Relaxed surfaces of ScN2Zr (P4/nmm)

Miller indices refer to the conventional cell with roughly a = 3.2 Å, c = 9.1 Å. A slab's termination, or an adsorbate's site, needn't be the most stable one. Unless it was free, the lattice is the bulk crystal's, which may come from another functional.

A (001) slab (4 N, 2 Sc and 2 Zr atoms), relaxed in r2SCAN:
8
Lattice="3.2117 0 0 0 3.2117 0 0 0 21.7299" pbc="T T F"
N 0.803 0.803 7.472
Zr 2.409 2.409 7.611
N 2.409 2.409 9.703
Sc 0.803 0.803 9.8
Sc 2.409 2.409 11.93
N 0.803 0.803 12.027
Zr 0.803 0.803 14.119
N 2.409 2.409 14.258

A (001) slab with H added as an adsorbate (1 H, 16 N, 8 Sc and 8 Zr atoms), relaxed in r2SCAN with the first 16 atoms held:
33
Lattice="6.4235 0 0 0 6.4235 0 0 0 21.7299" pbc="T T F"
N 0.803 0.803 6.222
N 4.015 0.803 6.222
N 0.803 4.015 6.222
N 4.015 4.015 6.222
Zr 2.409 2.409 6.361
Zr 5.621 2.409 6.361
Zr 2.409 5.621 6.361
Zr 5.621 5.621 6.361
N 2.409 2.409 8.453
N 5.621 2.409 8.453
N 2.409 5.621 8.453
N 5.621 5.621 8.453
Sc 0.803 0.803 8.55
Sc 4.015 0.803 8.55
Sc 0.803 4.015 8.55
Sc 4.015 4.015 8.55
Sc 2.386 2.386 10.7
Sc 5.643 2.386 10.7
Sc 2.386 5.643 10.7
Sc 5.643 5.643 10.7
N 0.803 0.803 10.751
N 4.015 0.803 10.794
N 0.803 4.015 10.794
N 4.015 4.015 10.776
Zr 4.015 0.803 12.894
Zr 0.803 4.015 12.894
Zr 4.015 4.015 12.854
N 2.419 2.419 12.967
N 5.611 2.419 12.967
N 2.419 5.611 12.967
N 5.611 5.611 12.967
Zr 0.803 0.803 13.1
H 0.803 0.803 15.042

A (001) slab with H added as an adsorbate (1 H, 16 N, 8 Sc and 8 Zr atoms), relaxed in r2SCAN with the first 16 atoms held:
33
Lattice="6.4235 0 0 0 6.4235 0 0 0 21.7299" pbc="T T F"
N 0.803 0.803 6.222
N 4.015 0.803 6.222
N 0.803 4.015 6.222
N 4.015 4.015 6.222
Zr 2.409 2.409 6.361
Zr 5.621 2.409 6.361
Zr 2.409 5.621 6.361
Zr 5.621 5.621 6.361
N 2.409 2.409 8.453
N 5.621 2.409 8.453
N 2.409 5.621 8.453
N 5.621 5.621 8.453
Sc 0.803 0.803 8.55
Sc 4.015 0.803 8.55
Sc 0.803 4.015 8.55
Sc 4.015 4.015 8.55
Sc 2.378 2.409 10.701
Sc 5.652 2.409 10.701
Sc 2.393 5.621 10.694
Sc 5.636 5.621 10.694
N 0.803 0.803 10.82
N 4.015 0.811 10.764
N 0.803 4.014 10.82
N 4.015 4.007 10.764
Zr 4.015 0.799 12.847
Zr 4.015 4.019 12.847
N 2.491 5.621 12.858
N 5.538 5.621 12.858
Zr 0.803 0.751 13.01
N 2.399 2.409 13.024
N 5.63 2.409 13.024
Zr 0.803 4.067 13.01
H 0.803 5.621 14.6
